Relaxed structures: I4/mcm Ba3SiO5(112) on P21/m HfSe3(001)

1 cell of Ba3SiO5(112) on 4 of HfSe3(001), with [11-1] along [010]; the film is strained by +4.9% and −2.1% in the plane and −0.7% along its normal. The learned potential PET-MAD placed the film on the substrate, for up to three pairs of terminations. DFT then relaxed up to 6 Å on each side of the interface, with the rest of the substrate held and the rest of the film rigid, and the same atoms of each slab alone.

The interface (30 Ba, 24 Hf, 50 O, 72 Se and 10 Si atoms), relaxed in r2SCAN+rVV10:
186
Lattice="7.4461 0 0 0 10.7531 0 0 0 60.48" pbc="T T F"
Se 0.925 2.143 7.333
Se 4.648 2.143 7.333
Se 0.932 5.163 7.312
Se 4.656 5.163 7.312
Se 0.925 7.519 7.333
Se 4.648 7.519 7.333
Se 0.932 10.54 7.312
Se 4.656 10.54 7.312
Hf 2.79 0.96 8.933
Hf 6.513 0.96 8.933
Hf 2.79 6.336 8.933
Hf 6.513 6.336 8.933
Se 2.792 3.65 9.923
Se 6.516 3.65 9.923
Se 2.792 9.026 9.923
Se 6.516 9.026 9.923
Se 0.93 0.956 10.903
Se 4.653 0.956 10.903
Se 0.93 6.333 10.903
Se 4.653 6.333 10.903
Hf 0.931 3.645 11.89
Hf 4.654 3.645 11.89
Hf 0.931 9.022 11.89
Hf 4.654 9.022 11.89
Se 2.792 2.452 13.488
Se 6.515 2.452 13.488
Se 2.792 4.816 13.52
Se 6.515 4.816 13.52
Se 2.792 7.828 13.488
Se 6.515 7.828 13.488
Se 2.792 10.193 13.52
Se 6.515 10.193 13.52
Se 0.931 1.014 16.73
Se 4.654 1.014 16.73
Se 0.931 6.39 16.73
Se 4.654 6.39 16.73
Se 0.931 3.378 16.762
Se 4.654 3.378 16.762
Se 0.931 8.754 16.762
Se 4.654 8.754 16.762
Hf 2.792 2.184 18.36
Hf 6.515 2.184 18.36
Hf 2.792 7.561 18.36
Hf 6.515 7.561 18.36
Se 2.792 4.875 19.339
Se 6.515 4.875 19.339
Se 2.792 10.252 19.339
Se 6.515 10.252 19.339
Se 0.931 2.185 20.326
Se 4.654 2.185 20.326
Se 0.931 7.561 20.326
Se 4.654 7.561 20.326
Hf 0.931 4.876 21.305
Hf 4.654 4.876 21.305
Hf 0.931 10.253 21.305
Hf 4.654 10.253 21.305
Se 2.792 0.67 22.935
Se 6.515 0.67 22.935
Se 2.792 3.683 22.903
Se 6.515 3.683 22.903
Se 2.792 6.047 22.935
Se 6.515 6.047 22.935
Se 2.792 9.059 22.903
Se 6.515 9.059 22.903
Se 0.931 2.244 26.146
Se 4.654 2.244 26.146
Se 0.931 7.621 26.146
Se 4.654 7.621 26.146
Se 0.931 4.609 26.178
Se 4.654 4.609 26.178
Se 0.931 9.985 26.178
Se 4.654 9.985 26.178
Hf 2.792 3.415 27.775
Hf 6.515 3.415 27.775
Hf 2.792 8.792 27.775
Hf 6.515 8.792 27.775
Se 6.515 0.73 28.743
Se 2.792 0.726 28.757
Se 2.797 6.106 28.788
Se 6.519 6.107 28.772
Se 0.933 3.421 29.739
Se 4.657 3.419 29.741
Se 0.93 8.79 29.74
Se 4.651 8.788 29.741
Hf 0.905 0.734 30.719
Hf 4.676 0.718 30.717
Hf 0.917 6.108 30.752
Hf 4.68 6.108 30.753
Se 2.839 1.92 32.256
Se 6.524 1.982 32.32
Se 6.538 4.853 32.35
Se 6.508 7.377 32.347
Se 6.497 10.232 32.324
Se 2.746 10.313 32.306
Se 2.829 4.929 32.365
Se 2.775 7.299 32.358
Ba 1.276 3.134 35.027
Ba 4.121 9.082 35.18
O 3.679 0.912 35.273
Ba 7.081 6.572 36.02
O 2.049 5.169 36.134
O 4.444 6.57 36.252
O 2.085 7.817 36.299
O 1.284 1.027 36.597
O 6.872 3.637 36.584
O 6.311 9.125 36.592
Si 2.914 0.985 36.703
Si 2.876 6.444 36.71
Ba 6.128 1.082 36.871
O 3.413 2.326 37.514
O 3.415 10.414 37.55
Ba 4.928 4.379 38.298
O 2.925 6.291 38.345
Ba 1.101 9.249 38.347
Ba 1.2 3.797 38.584
Ba 4.889 8.38 38.598
O 7.09 6.422 38.688
O 6.279 2.402 39.702
O 6.276 10.496 39.685
Ba 3.75 1.063 39.886
O 1.144 1.069 40.055
Si 6.927 6.428 40.325
Si 6.985 1.068 40.35
O 3.282 3.751 40.438
O 3.251 9.098 40.463
O 5.324 6.429 40.641
Ba 2.757 6.427 40.86
O 0.198 5.102 40.999
O 0.201 7.756 40.995
O 6.82 1.05 41.995
Ba 1.539 3.028 42.229
Ba 5.262 3.749 42.232
Ba 5.263 9.107 42.229
Ba 1.54 9.826 42.232
O 3.705 1.05 42.466
O 2.876 5.103 43.463
O 2.88 7.755 43.465
Ba 0.321 6.427 43.602
O 5.2 6.425 43.819
Si 3.547 1.052 44.097
O 7.295 3.741 44.111
Si 3.594 6.427 44.125
O 7.293 9.116 44.112
O 1.941 1.053 44.403
Ba 6.821 1.051 44.621
O 4.264 2.379 44.756
O 4.262 10.479 44.76
O 3.438 6.426 45.756
Ba 1.88 3.731 45.99
Ba 5.603 4.45 45.994
Ba 5.603 8.405 45.99
Ba 1.88 9.126 45.993
O 0.322 6.427 46.227
O 6.944 2.378 47.226
O 6.94 10.479 47.224
Ba 4.385 1.051 47.363
O 1.818 1.049 47.58
Si 0.212 1.051 47.886
O 3.911 3.739 47.873
Si 0.165 6.428 47.858
O 3.913 9.118 47.872
O 6.003 6.443 48.157
Ba 3.407 6.405 48.338
O 0.854 5.098 48.542
O 0.87 7.753 48.534
O 0.048 1.046 49.531
Ba 5.917 3.717 49.643
Ba 2.235 9.841 49.655
Ba 5.955 8.957 49.764
O 4.199 1.27 49.932
Ba 2.198 3.097 49.906
O 3.678 7.776 50.737
O 3.662 5.12 50.773
Ba 0.993 6.403 51.285
O 5.891 6.383 51.443
Si 4.263 6.455 51.526
Si 4.253 1.027 51.553
O 0.225 3.849 51.764
O 0.925 9.046 51.786
O 5.041 10.38 51.879
O 2.694 0.885 52.035
Ba 0.07 0.845 52.117
O 5.089 2.247 52.23
O 3.747 6.515 53.062
Ba 3.068 9.071 53.052
Ba 5.793 4.343 53.201

The strained slab of I4/mcm Ba3SiO5(112) alone (30 Ba, 50 O and 10 Si atoms), relaxed in r2SCAN+rVV10:
90
Lattice="7.4461 0 0 0 10.7531 0 0 0 32" pbc="T T F"
Ba 1.379 3.114 6.936
O 3.446 0.978 7.061
Ba 4.096 9.171 7.09
O 2.085 5.247 7.857
Ba 7.117 6.625 8.012
O 4.476 6.613 8.084
O 2.128 7.863 8.237
O 6.246 9.195 8.338
O 6.958 3.637 8.382
Si 2.91 1.031 8.594
Si 2.917 6.459 8.557
O 1.28 1.084 8.651
Ba 6.175 1.089 8.873
O 3.48 2.373 9.351
O 3.493 10.466 9.386
Ba 4.967 4.392 10.213
O 2.953 6.208 10.177
Ba 1.204 9.286 10.341
Ba 1.245 3.783 10.485
Ba 4.927 8.391 10.472
O 7.111 6.439 10.582
O 6.325 2.396 11.563
O 6.314 10.5 11.559
Ba 3.775 1.088 11.786
O 1.177 1.063 11.957
Si 7.017 1.069 12.245
Si 6.939 6.437 12.224
O 3.311 3.752 12.282
O 3.228 9.098 12.261
O 5.336 6.438 12.527
Ba 2.769 6.436 12.745
O 0.21 5.111 12.885
O 0.213 7.764 12.881
O 6.832 1.059 13.881
Ba 1.551 3.037 14.115
Ba 5.275 3.758 14.118
Ba 5.275 9.116 14.115
Ba 1.552 9.835 14.118
O 3.717 1.059 14.352
O 2.889 5.112 15.348
O 2.893 7.763 15.351
Ba 0.333 6.436 15.488
O 5.213 6.434 15.705
Si 3.56 1.061 15.983
O 7.308 3.75 15.997
Si 3.607 6.436 16.011
O 7.305 9.124 15.998
O 1.954 1.061 16.288
Ba 6.833 1.06 16.507
O 4.277 2.388 16.642
O 4.274 10.487 16.646
O 3.45 6.435 17.642
Ba 1.892 3.74 17.876
Ba 5.615 4.459 17.879
Ba 5.615 8.414 17.876
Ba 1.892 9.135 17.879
O 0.335 6.436 18.113
O 6.956 2.387 19.112
O 6.952 10.488 19.11
Ba 4.397 1.06 19.249
O 1.83 1.057 19.466
Si 0.177 6.437 19.744
Si 0.224 1.06 19.772
O 3.923 3.748 19.759
O 3.925 9.126 19.758
O 6.015 6.452 20.043
Ba 3.419 6.414 20.224
O 0.867 5.106 20.428
O 0.882 7.762 20.42
O 0.06 1.055 21.417
Ba 5.929 3.726 21.529
Ba 2.247 9.85 21.541
Ba 5.967 8.966 21.65
O 4.211 1.278 21.818
Ba 2.211 3.106 21.792
O 3.69 7.785 22.623
O 3.674 5.129 22.659
Ba 1.005 6.412 23.171
O 5.903 6.391 23.329
Si 4.265 1.036 23.439
Si 4.275 6.464 23.412
O 0.238 3.858 23.649
O 0.937 9.055 23.672
O 5.053 10.389 23.765
O 2.706 0.894 23.92
Ba 0.082 0.854 24.003
O 5.101 2.256 24.116
O 3.759 6.524 24.948
Ba 3.08 9.08 24.938
Ba 5.805 4.352 25.087
